Relaxed structures: Si/Si0.90625Sn0.09375 on Si0.90625Sn0.09375(001)

Each layer is strained to the substrate's lattice, and an alloy is one quasirandom cell.

A superlattice of the two layers (Si93Sn3), relaxed in r2SCAN:
96
Lattice="7.8277 0 0 0 7.8277 0 0 0 32.6478" pbc="T T T"
Si 3.92 0.006 0.624
Si 3.924 3.914 0.633
Si 7.819 7.824 0.645
Si 7.816 3.924 0.655
Si 5.865 0.002 1.989
Si 1.961 3.92 1.978
Si 5.865 3.916 1.998
Si 1.961 7.826 1.975
Si 1.958 1.958 3.322
Si 5.868 1.957 3.336
Si 1.962 5.873 3.328
Si 5.865 5.875 3.337
Si 0.002 1.957 4.673
Si 3.91 1.957 4.677
Si 0.001 5.873 4.673
Si 3.912 5.873 4.682
Si 0.001 0.001 6.02
Si 3.912 0.002 6.025
Si 0.001 3.915 6.019
Si 3.912 3.913 6.024
Si 1.956 0 7.368
Si 5.871 0.001 7.367
Si 1.956 3.914 7.368
Si 5.871 3.913 7.367
Si 1.956 1.956 8.713
Si 5.871 1.956 8.715
Si 1.957 5.871 8.712
Si 5.871 5.871 8.713
Si 0.001 1.955 10.06
Si 3.913 1.955 10.06
Si 0.002 5.87 10.059
Si 3.912 5.87 10.059
Si 0.003 3.913 11.402
Si 3.911 3.913 11.403
Si 0.002 7.826 11.406
Si 3.912 7.826 11.407
Si 5.872 3.913 12.74
Si 5.872 7.825 12.75
Si 1.956 3.912 12.755
Si 1.956 7.826 12.758
Si 1.956 1.956 14.105
Si 5.872 1.96 14.086
Si 1.955 5.867 14.104
Si 5.873 5.863 14.09
Si 3.925 1.958 15.439
Si 7.817 1.958 15.443
Si 3.922 5.863 15.438
Si 7.821 5.863 15.448
Si 7.811 0 16.783
Si 3.921 3.911 16.793
Si 7.822 3.907 16.803
Si 3.932 7.824 16.772
Si 1.963 0.002 18.079
Si 1.963 3.904 18.134
Si 5.866 3.913 18.163
Si 5.866 7.82 18.159
Si 1.959 5.897 19.427
Si 1.971 1.921 19.454
Si 5.859 1.951 19.511
Si 5.868 5.867 19.526
Si 0.028 1.927 20.8
Si 0.053 5.886 20.817
Si 3.86 5.885 20.826
Si 3.888 1.928 20.86
Si 0.142 3.893 22.09
Si 3.768 3.923 22.141
Si 0.03 0.007 22.195
Si 3.889 7.802 22.243
Sn 5.891 3.993 23.518
Si 5.898 7.753 23.518
Si 1.935 0.017 23.624
Si 1.929 3.889 23.615
Si 1.844 5.869 24.924
Si 1.948 1.953 25.046
Si 6.003 5.997 25.026
Sn 5.86 1.848 25.161
Si 0.039 5.902 26.44
Sn 3.895 5.896 26.438
Si 0.14 1.947 26.556
Si 3.759 1.941 26.571
Si 0.027 3.941 27.832
Si 3.887 3.831 27.939
Si 0.058 7.817 27.875
Si 3.86 0.091 27.985
Si 5.894 0.025 29.212
Si 5.893 3.896 29.206
Si 1.933 3.929 29.262
Si 1.932 7.822 29.316
Si 5.872 5.872 30.548
Si 1.926 1.973 30.618
Si 5.902 1.962 30.587
Si 1.953 5.863 30.629
Si 3.921 1.965 31.919
Si 3.93 5.869 31.932
Si 7.809 5.868 31.94
Si 7.82 1.965 31.973
